Relaxed structures from a DFT study of C on Zr's site in HfZrO4 (P-1)

They can include metastable forms and reference structures, such as a clean host or a free molecule. Learned potentials proposed many of the starting structures, and made any amorphous part.

A periodic cell (CHf12O48Zr11, charge +3, net moment 1 μB), relaxed in HSE06:
72
Lattice="-6.0065 5.1987 -5.2178 -6.0416 -5.2094 -5.2139 -3.3502 0.0228 10.493" pbc="T T T"
O -8.946 -0.947 -6.994
O -9.252 1.843 -6.976
C -10.175 -1.151 -6.804
Hf -7.369 -2.481 -6.275
O -10.693 -1.324 -5.638
O -6.318 -3.901 -5.191
O -6.253 1.268 -5.127
O -11.364 1.383 -4.957
O -8.19 3.356 -4.555
O -8.111 -1.745 -4.427
Hf -9.811 -2.856 -4.081
Hf -4.837 -2.712 -4.114
Hf -9.917 2.456 -3.966
Zr -6.983 -0.205 -3.675
Zr -12.074 -0.075 -3.64
O -8.671 0.901 -3.416
O -10.515 -1.318 -2.795
O -5.991 -3.777 -2.681
O -5.344 -1.264 -2.687
O -4.961 3.898 -2.574
O -5.808 1.425 -2.518
O -10.945 1.352 -2.347
O -7.598 4.242 -1.911
O -12.812 -0.895 -1.795
O -7.682 -0.924 -1.824
O -2.486 -0.859 -1.8
Zr -9.355 0.181 -1.502
Zr -4.244 0.204 -1.498
Zr -14.465 0.254 -1.426
Hf -6.406 -2.461 -1.069
Hf -6.562 2.727 -1.046
O -3.049 1.714 -0.779
O -8.135 -3.576 -0.706
O -8.197 1.697 -0.722
O -10.052 -1.262 -0.097
O -4.895 -1.257 -0.066
O -5.37 1.307 0.148
O -10.457 1.28 0.236
O -12.386 -1.593 0.826
O -7.288 -1.639 0.765
O -7.117 3.565 0.771
Hf -8.942 -2.793 1.108
Hf -8.892 2.425 1.176
Zr -11.126 -0.176 1.508
Zr -6.069 -0.228 1.549
Zr -0.934 -0.127 1.549
O -2.654 0.825 1.8
O -7.707 0.948 1.904
O -7.685 -4.152 2.003
O -12.641 1.355 2.317
O -9.787 -1.289 2.569
O -4.5 -1.325 2.594
O -9.504 3.893 2.595
O -10.032 -3.834 2.762
O -10.031 1.37 2.798
O -4.885 1.354 2.788
O -6.869 -0.997 3.409
Zr -8.477 0.233 3.757
Zr -3.353 0.215 3.764
Hf -5.563 2.848 4.129
Hf -10.585 2.902 4.185
Hf -5.622 -2.378 4.275
O -7.244 1.701 4.501
O -7.19 -3.662 4.791
O -9.163 -1.269 5.159
O -4.003 -1.27 5.181
O -9.128 3.983 5.28
O -4.457 1.298 5.373
O -6.386 -1.626 6.078
Hf -7.979 2.351 6.308
Zr -5.131 -0.179 6.808
O -6.805 0.954 7.125

A periodic cell (CHf12O48Zr11, charge +2), relaxed in HSE06:
72
Lattice="-6.0065 5.1987 -5.2178 -6.0416 -5.2094 -5.2139 -3.3502 0.0228 10.493" pbc="T T T"
C -9.079 0.653 -7.045
O -8.555 -0.501 -6.913
Hf -7.368 -2.465 -6.269
O -9.042 1.563 -6.149
O -11.091 -0.141 -5.392
O -6.33 -3.919 -5.18
O -6.263 1.262 -5.105
O -11.433 1.237 -5.044
O -8.131 3.414 -4.484
O -8.122 -1.76 -4.423
Hf -4.802 -2.784 -4.099
Hf -9.811 2.411 -4.065
Hf -9.762 -2.93 -4.043
Zr -6.944 -0.222 -3.699
Zr -12.114 -0.199 -3.563
Zr -6.845 4.956 -3.604
O -8.643 0.884 -3.401
O -10.509 -1.407 -2.768
O -6.012 -3.769 -2.663
O -5.335 -1.319 -2.703
O -5.467 3.689 -2.728
O -5.85 1.24 -2.462
O -10.951 1.318 -2.423
O -7.705 -0.952 -1.846
O -2.51 -0.894 -1.783
O -7.745 4.233 -1.837
O -12.833 -0.947 -1.741
Zr -9.37 0.184 -1.532
Zr -4.254 0.193 -1.501
Zr -14.518 0.235 -1.435
Hf -6.507 -2.44 -1.154
Hf -6.539 2.774 -1.139
O -8.21 -3.557 -0.753
O -8.189 1.692 -0.793
O -3.129 1.857 -0.846
O -10.047 -1.305 -0.12
O -4.926 -1.343 -0.104
O -5.331 1.316 0.145
O -10.455 1.237 0.17
O -7.26 -1.734 0.779
O -7.096 3.445 0.775
O -12.365 -1.685 0.905
Hf -8.955 -2.845 1.107
Hf -8.884 2.392 1.126
Zr -11.074 -0.256 1.447
Zr -6.062 -0.268 1.534
O -2.653 0.796 1.818
O -7.74 0.865 1.854
O -7.748 -4.246 1.952
O -12.778 0.975 2.235
O -9.712 -1.351 2.541
O -4.491 -1.392 2.522
O -9.529 3.878 2.545
O -10.085 -3.861 2.775
O -4.944 1.286 2.788
O -10.029 1.377 2.764
O -6.83 -0.975 3.425
Zr -8.474 0.231 3.755
Zr -3.393 0.172 3.753
Hf -5.621 -2.418 4.226
Hf -5.591 2.768 4.157
Hf -10.588 2.895 4.186
O -7.286 1.692 4.495
O -7.227 -3.643 4.693
O -9.143 -1.285 5.168
O -4.037 -1.309 5.158
O -9.112 3.968 5.182
O -4.495 1.253 5.39
O -6.36 -1.736 6.102
Hf -8.048 2.374 6.411
Zr -5.163 -0.224 6.802
O -6.856 0.885 7.117

A periodic cell (CHf12O48Zr11), relaxed in HSE06:
72
Lattice="-6.0065 5.1987 -5.2178 -6.0416 -5.2094 -5.2139 -3.3502 0.0228 10.493" pbc="T T T"
C -9.086 0.646 -7.054
O -8.586 -0.518 -6.924
Hf -7.357 -2.475 -6.25
O -9.067 1.544 -6.147
O -6.321 -3.922 -5.194
O -11.013 -1.381 -5.179
O -6.263 1.268 -5.095
O -11.467 1.383 -4.939
O -8.152 3.413 -4.509
O -8.107 -1.753 -4.423
Hf -9.882 -2.781 -4.12
Hf -4.813 -2.783 -4.098
Hf -9.895 2.379 -4.061
Hf -4.712 2.372 -4.087
Zr -11.999 -0.225 -3.708
Zr -6.933 -0.229 -3.661
O -8.639 0.874 -3.402
O -5.488 3.744 -2.789
O -6.012 -3.768 -2.67
O -10.451 -1.349 -2.653
O -5.302 -1.32 -2.693
O -5.814 1.289 -2.463
O -10.916 1.332 -2.394
O -12.801 -0.926 -1.8
O -7.647 -0.929 -1.811
O -2.521 -0.893 -1.805
O -7.728 4.284 -1.832
Zr -14.472 0.227 -1.497
Zr -9.311 0.216 -1.493
Zr -4.263 0.202 -1.492
Hf -6.428 -2.495 -1.086
Hf -6.415 2.878 -1.075
O -3.091 1.819 -0.871
O -8.199 -3.531 -0.748
O -8.149 1.709 -0.746
O -10.027 -1.28 -0.076
O -4.894 -1.306 -0.103
O -5.365 1.214 0.134
O -10.476 1.255 0.176
O -7.294 -1.665 0.791
O -7.309 3.599 0.778
O -12.371 -1.646 0.896
Hf -8.929 -2.85 1.113
Hf -8.896 2.418 1.107
Zr -11.052 -0.242 1.461
Zr -6.062 -0.239 1.52
Zr -0.916 -0.224 1.571
O -2.698 0.827 1.785
O -7.708 -4.241 1.919
O -7.751 0.905 1.882
O -12.778 0.98 2.222
O -4.523 -1.367 2.515
O -9.561 3.886 2.534
O -9.713 -1.349 2.57
O -10.067 -3.858 2.756
O -10.06 1.369 2.785
O -4.98 1.352 2.765
O -6.846 -0.952 3.449
Zr -3.382 0.221 3.696
Zr -8.472 0.261 3.767
Hf -5.623 -2.402 4.208
Hf -5.572 2.818 4.157
Hf -10.609 2.909 4.185
O -7.288 1.734 4.491
O -7.234 -3.629 4.682
O -4.075 -1.278 5.125
O -9.118 3.972 5.139
O -9.131 -1.273 5.184
O -4.487 1.279 5.374
O -6.361 -1.743 6.106
Zr -5.168 -0.213 6.782
O -6.848 0.901 7.085

A periodic cell (CHf12O48Zr11, charge -1, net moment 1 μB), relaxed in HSE06:
72
Lattice="-6.0065 5.1987 -5.2178 -6.0416 -5.2094 -5.2139 -3.3502 0.0228 10.493" pbc="T T T"
C -9.317 0.556 -6.957
O -8.479 -0.534 -6.94
Hf -7.383 -2.4 -6.268
Hf -7.295 2.852 -6.321
O -9.007 1.564 -6.099
O -6.317 -3.916 -5.193
O -11.022 -1.393 -5.166
O -6.246 1.264 -5.089
O -11.489 1.374 -4.938
O -8.146 3.424 -4.501
O -8.114 -1.751 -4.411
Hf -9.885 -2.788 -4.117
Hf -4.781 -2.835 -4.079
Hf -9.868 2.338 -4.111
Zr -12.013 -0.224 -3.699
Zr -6.917 -0.239 -3.667
O -8.623 0.865 -3.389
O -5.497 3.737 -2.796
O -6.032 -3.77 -2.666
O -5.294 -1.334 -2.702
O -10.455 -1.348 -2.65
O -5.814 1.285 -2.458
O -10.909 1.318 -2.399
O -12.817 -0.926 -1.802
O -7.642 -0.932 -1.809
O -2.523 -0.886 -1.812
O -7.721 4.291 -1.832
Zr -14.503 0.239 -1.492
Zr -9.314 0.211 -1.48
Zr -4.26 0.204 -1.492
Hf -6.429 -2.5 -1.09
Hf -6.417 2.88 -1.077
O -3.089 1.812 -0.857
O -8.21 -3.522 -0.756
O -8.145 1.707 -0.744
O -10.04 -1.267 -0.071
O -4.893 -1.313 -0.117
O -5.364 1.208 0.136
O -10.474 1.272 0.187
O -7.291 -1.667 0.787
O -7.316 3.606 0.773
O -12.375 -1.65 0.893
Hf -8.945 -2.828 1.114
Hf -8.893 2.412 1.115
Zr -6.047 -0.256 1.516
Zr -11.098 -0.2 1.526
Zr -0.912 -0.224 1.55
O -2.699 0.821 1.779
O -7.728 -4.238 1.917
O -7.72 0.911 1.878
O -12.755 1.008 2.215
O -4.508 -1.382 2.499
O -9.668 -1.331 2.549
O -9.574 3.899 2.518
O -10.086 -3.83 2.76
O -10.003 1.39 2.78
O -4.973 1.355 2.767
O -6.83 -0.953 3.44
Zr -3.379 0.221 3.692
Zr -8.466 0.253 3.766
Hf -5.609 -2.406 4.196
Hf -5.572 2.836 4.167
O -7.274 1.726 4.491
O -7.227 -3.63 4.664
O -4.068 -1.274 5.113
O -9.125 3.965 5.129
O -9.131 -1.271 5.181
O -4.489 1.281 5.373
O -6.361 -1.723 6.083
Hf -8.061 2.4 6.397
Zr -5.169 -0.209 6.774
O -6.851 0.907 7.089

A periodic cell (CHf12O48Zr11, charge -2), relaxed in HSE06:
72
Lattice="-6.0065 5.1987 -5.2178 -6.0416 -5.2094 -5.2139 -3.3502 0.0228 10.493" pbc="T T T"
O -8.347 -0.492 -6.813
C -9.39 0.302 -6.439
Hf -7.355 -2.402 -6.272
Hf -7.273 2.849 -6.297
O -8.933 1.481 -6.026
O -6.311 -3.934 -5.196
O -11.046 -1.438 -5.119
O -6.237 1.268 -5.086
O -11.5 1.392 -4.912
O -8.14 3.429 -4.487
O -8.099 -1.771 -4.384
Hf -9.874 -2.793 -4.111
Hf -9.868 2.346 -4.091
Zr -12.021 -0.221 -3.707
Zr -6.904 -0.245 -3.657
O -8.619 0.863 -3.377
O -5.505 3.702 -2.792
O -6.06 -3.76 -2.664
O -5.287 -1.353 -2.7
O -10.444 -1.342 -2.636
O -10.908 1.325 -2.408
O -5.807 1.264 -2.449
O -12.784 -0.861 -1.761
O -7.626 -0.918 -1.785
O -2.53 -0.93 -1.819
O -7.704 4.31 -1.803
Zr -9.326 0.206 -1.467
Zr -4.249 0.191 -1.493
Zr -14.503 0.257 -1.511
Hf -6.421 -2.505 -1.092
Hf -6.414 2.871 -1.069
O -3.083 1.811 -0.864
O -8.231 -3.476 -0.781
O -8.142 1.715 -0.758
O -4.878 -1.32 -0.112
O -10.054 -1.243 -0.055
O -5.359 1.193 0.13
O -10.479 1.294 0.15
O -7.279 -1.679 0.819
O -7.318 3.578 0.799
O -12.334 -1.746 0.932
Hf -8.968 -2.796 1.123
Hf -8.915 2.414 1.101
Zr -6.056 -0.238 1.517
Zr -0.873 -0.215 1.572
Zr -11.22 -0.115 1.55
O -12.84 0.924 1.652
O -7.787 -4.303 1.833
O -2.697 0.798 1.774
O -7.741 0.904 1.848
O -4.504 -1.378 2.503
O -9.572 3.903 2.525
O -9.642 -1.34 2.573
O -10.108 -3.834 2.752
O -10.013 1.418 2.757
O -4.961 1.373 2.761
O -6.779 -0.846 3.45
Zr -8.492 0.243 3.749
Zr -3.364 0.238 3.701
Hf -5.609 -2.376 4.172
Hf -5.572 2.842 4.188
O -7.356 -3.403 4.393
O -7.301 1.761 4.459
O -4.042 -1.248 5.116
O -9.113 3.969 5.129
O -9.143 -1.244 5.18
O -4.495 1.289 5.366
O -6.345 -1.7 6.049
Hf -8.09 -2.843 6.38
Hf -8.043 2.391 6.397
Zr -5.159 -0.214 6.764
O -6.857 0.874 7.084

A periodic cell (CHf12O48Zr11, charge +1, net moment 1 μB), relaxed in HSE06:
72
Lattice="-6.0065 5.1987 -5.2178 -6.0416 -5.2094 -5.2139 -3.3502 0.0228 10.493" pbc="T T T"
C -9.089 0.669 -7.061
O -8.61 -0.503 -6.92
Hf -7.376 -2.472 -6.255
O -9.063 1.565 -6.157
O -6.335 -3.913 -5.185
O -11.132 -1.371 -5.201
O -6.264 1.263 -5.104
O -11.446 1.385 -4.927
O -8.141 3.422 -4.502
O -8.153 -1.74 -4.435
Hf -9.867 -2.849 -4.087
Hf -4.805 -2.78 -4.094
Hf -9.875 2.399 -4.056
Zr -6.95 -0.239 -3.674
Zr -12.019 -0.118 -3.629
O -8.64 0.883 -3.393
O -5.484 3.722 -2.788
O -6.004 -3.775 -2.663
O -10.472 -1.351 -2.686
O -5.31 -1.326 -2.692
O -5.827 1.26 -2.48
O -10.919 1.337 -2.376
O -12.796 -0.885 -1.763
O -7.658 -0.944 -1.818
O -2.5 -0.882 -1.799
O -7.74 4.263 -1.838
Zr -14.491 0.238 -1.465
Zr -9.319 0.191 -1.499
Zr -4.256 0.189 -1.496
Hf -6.486 2.802 -1.18
Hf -6.431 -2.498 -1.082
O -3.123 1.835 -0.863
O -8.173 1.71 -0.752
O -8.196 -3.547 -0.739
O -10.036 -1.287 -0.085
O -4.895 -1.305 -0.1
O -5.365 1.22 0.13
O -10.459 1.255 0.192
O -7.296 -1.675 0.792
O -7.13 3.524 0.803
O -12.371 -1.657 0.895
Hf -8.946 -2.838 1.107
Hf -8.893 2.395 1.126
Zr -6.066 -0.251 1.52
Zr -11.066 -0.247 1.46
Zr -0.896 -0.222 1.575
O -2.686 0.831 1.796
O -7.729 -4.243 1.927
O -7.753 0.89 1.875
O -12.768 0.999 2.215
O -4.518 -1.365 2.527
O -9.527 3.884 2.532
O -9.726 -1.343 2.571
O -10.073 -3.854 2.761
O -4.968 1.343 2.766
O -10.048 1.379 2.775
O -6.84 -0.952 3.453
Zr -3.387 0.214 3.718
Zr -8.476 0.247 3.768
Hf -5.586 2.82 4.15
Hf -5.618 -2.391 4.231
Hf -10.599 2.909 4.189
O -7.297 1.739 4.474
O -7.238 -3.613 4.68
O -4.037 -1.282 5.147
O -9.117 3.979 5.15
O -9.153 -1.282 5.188
O -4.494 1.279 5.371
O -6.353 -1.731 6.11
Hf -8.049 2.382 6.391
Zr -5.159 -0.207 6.788
O -6.849 0.896 7.088

A periodic cell (CHf12O48Zr11, charge +1, net moment 1 μB), relaxed in HSE06:
72
Lattice="-6.0065 5.1987 -5.2178 -6.0416 -5.2094 -5.2139 -3.3502 0.0228 10.493" pbc="T T T"
O -8.888 -1.231 -7.109
C -10.121 -0.783 -6.758
O -10.074 0.534 -6.616
Hf -7.361 -2.443 -6.271
O -10.681 -1.322 -5.573
O -6.251 -3.911 -5.168
O -6.235 1.301 -5.082
O -11.445 1.466 -4.871
O -8.176 3.353 -4.566
O -8.111 -1.717 -4.43
Hf -9.794 -2.848 -4.096
Hf -9.899 2.461 -3.957
Zr -6.933 -0.21 -3.676
Zr -12.046 -0.088 -3.649
O -8.65 0.904 -3.421
O -10.494 -1.314 -2.777
O -6.106 -3.683 -2.673
O -5.295 -1.284 -2.687
O -5.066 3.95 -2.568
O -5.77 1.406 -2.489
O -10.91 1.369 -2.34
O -7.618 4.266 -1.877
O -2.522 -1.001 -1.846
O -7.642 -0.883 -1.81
O -12.778 -0.832 -1.785
Zr -9.329 0.224 -1.474
Zr -4.211 0.197 -1.487
Zr -14.448 0.308 -1.457
Hf -6.428 -2.416 -1.058
Hf -6.445 2.811 -1.071
O -8.168 -3.494 -0.724
O -2.959 1.582 -0.698
O -8.14 1.735 -0.74
O -10.038 -1.24 -0.115
O -4.881 -1.247 -0.059
O -5.355 1.313 0.149
O -10.438 1.321 0.222
O -12.35 -1.642 0.782
O -7.297 -1.6 0.797
O -7.088 3.562 0.778
Hf -8.97 -2.743 1.124
Hf -8.873 2.44 1.136
Zr -6.067 -0.184 1.555
Zr -11.233 -0.116 1.554
Zr -0.847 -0.089 1.602
O -2.633 0.836 1.835
O -7.733 -4.205 1.902
O -12.801 1.039 1.861
O -7.733 0.968 1.899
O -9.738 -1.273 2.584
O -4.484 -1.31 2.585
O -9.477 3.918 2.582
O -10.047 -3.824 2.771
O -10.083 1.403 2.848
O -4.889 1.367 2.779
O -6.809 -0.878 3.425
Zr -8.496 0.246 3.777
Zr -3.329 0.26 3.76
Hf -5.559 2.87 4.134
Hf -5.59 -2.324 4.238
Hf -10.503 2.947 4.218
O -7.266 -3.436 4.522
O -7.271 1.745 4.499
O -9.166 -1.227 5.168
O -3.961 -1.225 5.179
O -9.09 4.007 5.261
O -4.466 1.318 5.378
O -6.343 -1.602 6.045
Hf -8.065 -2.764 6.411
Hf -7.937 2.398 6.374
Zr -5.105 -0.186 6.805
O -6.773 0.955 7.148

A periodic cell (CHf12O48Zr11, charge +4), relaxed in DD-RSH-CAM:
72
Lattice="-6.0065 5.1987 -5.2178 -6.0416 -5.2094 -5.2139 -3.3502 0.0228 10.493" pbc="T T T"
O -10.336 1.07 -7.318
O -8.931 -1.072 -7.025
C -10.155 -1.224 -6.816
Hf -7.35 -2.482 -6.231
O -10.661 -1.354 -5.654
O -6.271 -3.878 -5.068
O -6.233 1.3 -5.117
O -11.361 1.442 -4.913
O -8.157 3.433 -4.563
O -8.103 -1.703 -4.425
Hf -9.773 -2.833 -4.054
Hf -9.908 2.474 -3.934
Zr -6.976 -0.173 -3.652
Zr -12.087 -0.061 -3.638
O -8.643 0.954 -3.4
O -10.515 -1.288 -2.8
O -5.375 -1.313 -2.668
O -4.952 3.793 -2.565
O -5.655 -3.89 -2.503
O -5.776 1.364 -2.488
O -10.917 1.397 -2.354
O -7.559 4.24 -1.926
O -2.537 -1.008 -1.848
O -7.693 -0.885 -1.81
O -12.779 -0.839 -1.779
Zr -9.374 0.209 -1.486
Zr -4.211 0.196 -1.489
Zr -14.42 0.302 -1.409
Hf -6.443 -2.333 -0.952
Hf -6.533 2.708 -1.033
O -8.096 -3.527 -0.676
O -2.983 1.624 -0.7
O -8.199 1.709 -0.708
O -10.059 -1.236 -0.092
O -4.892 -1.209 -0.027
O -10.486 1.3 0.24
O -5.343 1.34 0.179
O -12.364 -1.643 0.8
O -7.286 -1.582 0.798
O -7.107 3.58 0.755
Hf -8.952 -2.758 1.148
Hf -8.903 2.444 1.153
Zr -11.178 -0.175 1.516
Zr -0.987 -0.248 1.487
Zr -6.054 -0.15 1.594
O -2.514 0.928 1.895
O -7.735 0.983 1.918
O -7.713 -4.171 1.965
O -12.979 1.031 1.968
O -9.802 -1.276 2.576
O -4.468 -1.276 2.6
O -9.481 3.912 2.6
O -10.02 -3.841 2.819
O -10.124 1.384 2.823
O -4.819 1.367 2.803
O -6.837 -0.904 3.408
Zr -8.495 0.255 3.743
Zr -3.287 0.257 3.798
Hf -5.556 2.865 4.133
Hf -5.575 -2.308 4.227
Hf -10.502 2.938 4.169
O -7.235 1.705 4.491
O -7.23 -3.466 4.597
O -9.164 -1.215 5.149
O -3.964 -1.231 5.19
O -9.098 3.993 5.247
O -4.416 1.318 5.402
O -6.339 -1.578 6.037
Hf -8.079 -2.577 6.297
Hf -7.928 2.317 6.314
Zr -5.081 -0.164 6.825
O -6.763 0.943 7.164

A periodic cell (CHf12O48Zr11, charge +3, net moment 1 μB), relaxed in DD-RSH-CAM:
72
Lattice="-6.0065 5.1987 -5.2178 -6.0416 -5.2094 -5.2139 -3.3502 0.0228 10.493" pbc="T T T"
O -8.964 -0.987 -7.017
O -9.24 1.807 -7.006
C -10.179 -1.181 -6.82
Hf -7.369 -2.486 -6.27
O -10.691 -1.354 -5.665
O -6.306 -3.896 -5.188
O -6.24 1.27 -5.122
O -11.363 1.389 -4.938
O -8.202 3.361 -4.576
O -8.12 -1.728 -4.442
Hf -9.806 -2.856 -4.077
Hf -4.834 -2.701 -4.115
Hf -9.913 2.464 -3.958
Zr -6.987 -0.202 -3.67
Zr -12.084 -0.07 -3.627
O -8.66 0.915 -3.396
O -10.528 -1.311 -2.803
O -5.983 -3.776 -2.68
O -5.353 -1.26 -2.686
O -4.97 3.886 -2.582
O -5.795 1.412 -2.505
O -10.933 1.356 -2.34
O -7.6 4.233 -1.926
O -12.82 -0.895 -1.801
O -7.693 -0.938 -1.839
O -2.497 -0.877 -1.821
Zr -9.352 0.188 -1.502
Zr -4.238 0.201 -1.498
Zr -14.463 0.26 -1.422
Hf -6.413 -2.462 -1.064
Hf -6.564 2.72 -1.048
O -3.03 1.685 -0.75
O -8.126 -3.59 -0.685
O -8.189 1.682 -0.701
O -10.062 -1.258 -0.104
O -4.909 -1.256 -0.068
O -10.453 1.281 0.244
O -5.361 1.306 0.158
O -12.391 -1.588 0.808
O -7.299 -1.627 0.753
O -7.118 3.576 0.756
Hf -8.942 -2.795 1.111
Hf -8.892 2.425 1.18
Zr -11.129 -0.179 1.501
Zr -6.079 -0.225 1.549
Zr -0.928 -0.112 1.559
O -2.639 0.839 1.828
O -7.698 0.958 1.921
O -7.681 -4.14 2.017
O -12.63 1.351 2.293
O -9.803 -1.286 2.568
O -4.51 -1.315 2.59
O -9.513 3.902 2.592
O -10.025 -3.837 2.766
O -10.014 1.374 2.804
O -4.867 1.355 2.798
O -6.876 -0.996 3.395
Zr -8.476 0.236 3.759
Zr -3.35 0.216 3.773
Hf -5.57 2.849 4.126
Hf -10.581 2.909 4.184
Hf -5.627 -2.37 4.273
O -7.239 1.694 4.511
O -7.192 -3.65 4.789
O -9.171 -1.265 5.16
O -4.01 -1.27 5.181
O -9.139 3.988 5.277
O -4.448 1.299 5.38
O -6.395 -1.606 6.061
Hf -7.975 2.348 6.31
Zr -5.137 -0.176 6.81
O -6.795 0.969 7.143

A periodic cell (CHf12O48Zr11, charge +2), relaxed in DD-RSH-CAM:
72
Lattice="-6.0065 5.1987 -5.2178 -6.0416 -5.2094 -5.2139 -3.3502 0.0228 10.493" pbc="T T T"
C -9.055 0.667 -7.054
O -8.553 -0.493 -6.94
Hf -7.366 -2.474 -6.266
O -9.008 1.542 -6.139
O -11.104 -0.103 -5.371
O -6.317 -3.913 -5.181
O -6.248 1.263 -5.099
O -11.43 1.264 -5.028
O -8.14 3.426 -4.502
O -8.13 -1.749 -4.44
Hf -4.803 -2.776 -4.103
Hf -9.808 2.417 -4.058
Hf -9.754 -2.937 -4.038
Zr -6.95 -0.224 -3.701
Zr -12.125 -0.19 -3.562
Zr -6.849 4.958 -3.6
O -8.631 0.902 -3.379
O -10.528 -1.408 -2.779
O -6.007 -3.767 -2.671
O -5.35 -1.316 -2.707
O -5.494 3.676 -2.738
O -5.841 1.227 -2.454
O -10.941 1.308 -2.41
O -7.723 -0.969 -1.867
O -7.761 4.214 -1.853
O -12.849 -0.965 -1.758
O -2.523 -0.916 -1.808
Zr -9.373 0.175 -1.531
Zr -4.25 0.187 -1.5
Zr -14.517 0.234 -1.433
Hf -6.515 -2.438 -1.157
Hf -6.56 2.758 -1.148
O -8.188 1.666 -0.774
O -3.101 1.813 -0.82
O -8.197 -3.576 -0.732
O -10.064 -1.307 -0.126
O -4.938 -1.346 -0.109
O -5.318 1.317 0.147
O -10.446 1.236 0.181
O -7.278 -1.709 0.759
O -7.103 3.458 0.753
O -12.374 -1.675 0.888
Hf -8.951 -2.846 1.11
Hf -8.88 2.392 1.13
Zr -11.076 -0.26 1.442
Zr -6.069 -0.268 1.53
O -2.637 0.805 1.843
O -7.723 0.883 1.874
O -7.739 -4.225 1.976
O -12.744 1.013 2.249
O -9.726 -1.356 2.533
O -4.505 -1.392 2.514
O -9.546 3.88 2.537
O -10.074 -3.868 2.778
O -4.926 1.282 2.795
O -10.002 1.378 2.774
O -6.838 -0.989 3.403
Zr -8.466 0.231 3.757
Zr -3.389 0.172 3.756
Hf -5.628 -2.42 4.228
Hf -5.597 2.763 4.153
Hf -10.589 2.898 4.182
O -7.277 1.675 4.511
O -7.223 -3.652 4.703
O -9.151 -1.289 5.164
O -4.045 -1.313 5.151
O -9.126 3.973 5.179
O -4.482 1.252 5.395
O -6.374 -1.711 6.075
Hf -8.046 2.369 6.411
Zr -5.171 -0.224 6.8
O -6.847 0.902 7.14

A periodic cell (CHf12O48Zr11, charge +1, net moment 1 μB), relaxed in DD-RSH-CAM:
72
Lattice="-6.0065 5.1987 -5.2178 -6.0416 -5.2094 -5.2139 -3.3502 0.0228 10.493" pbc="T T T"
O -8.915 -1.264 -7.125
C -10.137 -0.857 -6.761
O -10.098 0.462 -6.57
Hf -7.365 -2.442 -6.27
O -10.672 -1.386 -5.602
O -6.238 -3.894 -5.161
O -6.221 1.311 -5.076
O -11.437 1.461 -4.861
O -8.196 3.338 -4.591
O -8.122 -1.706 -4.446
Hf -9.79 -2.853 -4.094
Hf -9.901 2.464 -3.949
Zr -6.934 -0.211 -3.68
Zr -12.07 -0.079 -3.629
O -8.641 0.913 -3.403
O -10.514 -1.309 -2.793
O -6.08 -3.687 -2.663
O -5.303 -1.276 -2.69
O -5.056 3.934 -2.563
O -5.761 1.389 -2.48
O -10.902 1.372 -2.334
O -2.518 -0.993 -1.862
O -7.611 4.255 -1.895
O -7.651 -0.896 -1.83
O -12.792 -0.83 -1.788
Zr -9.326 0.223 -1.479
Zr -4.202 0.192 -1.483
Hf -6.433 -2.415 -1.055
Hf -6.457 2.788 -1.072
O -8.158 -3.512 -0.708
O -2.947 1.566 -0.678
O -8.138 1.72 -0.725
O -10.043 -1.246 -0.136
O -4.895 -1.248 -0.062
O -10.427 1.321 0.223
O -5.348 1.306 0.16
O -12.357 -1.629 0.764
O -7.304 -1.592 0.783
O -7.088 3.575 0.76
Hf -8.977 -2.732 1.121
Hf -8.873 2.441 1.14
Zr -11.254 -0.099 1.543
Zr -6.077 -0.182 1.554
Zr -0.834 -0.062 1.617
O -12.775 1.065 1.842
O -7.734 -4.188 1.917
O -2.614 0.847 1.857
O -7.722 0.981 1.912
O -9.759 -1.259 2.581
O -4.495 -1.304 2.581
O -9.479 3.933 2.578
O -10.04 -3.817 2.774
O -4.869 1.364 2.785
O -10.064 1.416 2.85
O -6.817 -0.877 3.412
Zr -8.446 -4.875 3.768
Zr -8.497 0.25 3.776
Zr -3.322 0.255 3.765
Hf -5.563 2.871 4.129
Hf -5.595 -2.317 4.236
Hf -10.498 2.961 4.22
O -7.268 -3.423 4.516
O -7.265 1.741 4.507
O -9.177 -1.219 5.164
O -3.965 -1.227 5.176
O -9.102 4.023 5.269
O -4.454 1.32 5.381
O -6.343 -1.574 6.026
Hf -8.041 -2.758 6.413
Hf -7.93 2.396 6.374
Zr -5.104 -0.175 6.805
O -6.763 0.969 7.162

A periodic cell (CHf12O48Zr11), relaxed in DD-RSH-CAM:
72
Lattice="-6.0065 5.1987 -5.2178 -6.0416 -5.2094 -5.2139 -3.3502 0.0228 10.493" pbc="T T T"
C -9.065 0.664 -7.067
O -8.585 -0.503 -6.954
Hf -7.359 -2.482 -6.251
O -9.033 1.525 -6.145
O -6.312 -3.912 -5.195
O -11.037 -1.406 -5.169
O -6.246 1.269 -5.087
O -11.463 1.386 -4.929
O -8.163 3.426 -4.52
O -8.113 -1.736 -4.442
Hf -9.878 -2.784 -4.124
Hf -4.809 -2.777 -4.104
Hf -9.898 2.382 -4.054
Hf -4.708 2.371 -4.084
Zr -12.007 -0.23 -3.711
Zr -6.943 -0.227 -3.661
O -8.63 0.891 -3.382
O -5.517 3.731 -2.797
O -6.003 -3.764 -2.673
O -10.465 -1.345 -2.657
O -5.319 -1.318 -2.7
O -5.801 1.281 -2.452
O -10.9 1.332 -2.382
O -12.813 -0.943 -1.823
O -7.661 -0.942 -1.829
O -2.532 -0.911 -1.827
O -7.737 4.276 -1.844
Zr -14.467 0.225 -1.494
Zr -9.311 0.212 -1.493
Zr -4.259 0.196 -1.491
Hf -6.438 -2.496 -1.081
Hf -6.433 2.873 -1.077
O -3.079 1.793 -0.848
O -8.19 -3.549 -0.728
O -8.141 1.692 -0.73
O -10.039 -1.28 -0.078
O -4.907 -1.317 -0.114
O -5.351 1.203 0.139
O -10.466 1.253 0.188
O -7.302 -1.652 0.775
O -7.333 3.618 0.758
O -12.379 -1.634 0.879
Hf -8.923 -2.853 1.118
Hf -8.896 2.419 1.109
Zr -11.052 -0.249 1.457
Zr -6.07 -0.24 1.515
Zr -0.924 -0.221 1.576
O -2.686 0.84 1.81
O -7.697 -4.23 1.94
O -7.735 0.922 1.899
O -12.739 1.022 2.233
O -4.537 -1.363 2.507
O -9.58 3.886 2.53
O -9.721 -1.355 2.563
O -10.054 -3.867 2.763
O -10.031 1.37 2.795
O -4.963 1.353 2.772
O -6.854 -0.965 3.428
Zr -3.377 0.222 3.703
Zr -8.462 0.262 3.77
Hf -5.629 -2.403 4.21
Hf -5.577 2.818 4.158
Hf -10.612 2.912 4.186
O -7.277 1.718 4.507
O -7.231 -3.64 4.689
O -4.088 -1.28 5.117
O -9.13 3.978 5.134
O -9.141 -1.28 5.181
O -4.475 1.282 5.381
O -6.378 -1.715 6.081
Zr -5.176 -0.211 6.779
O -6.837 0.92 7.11
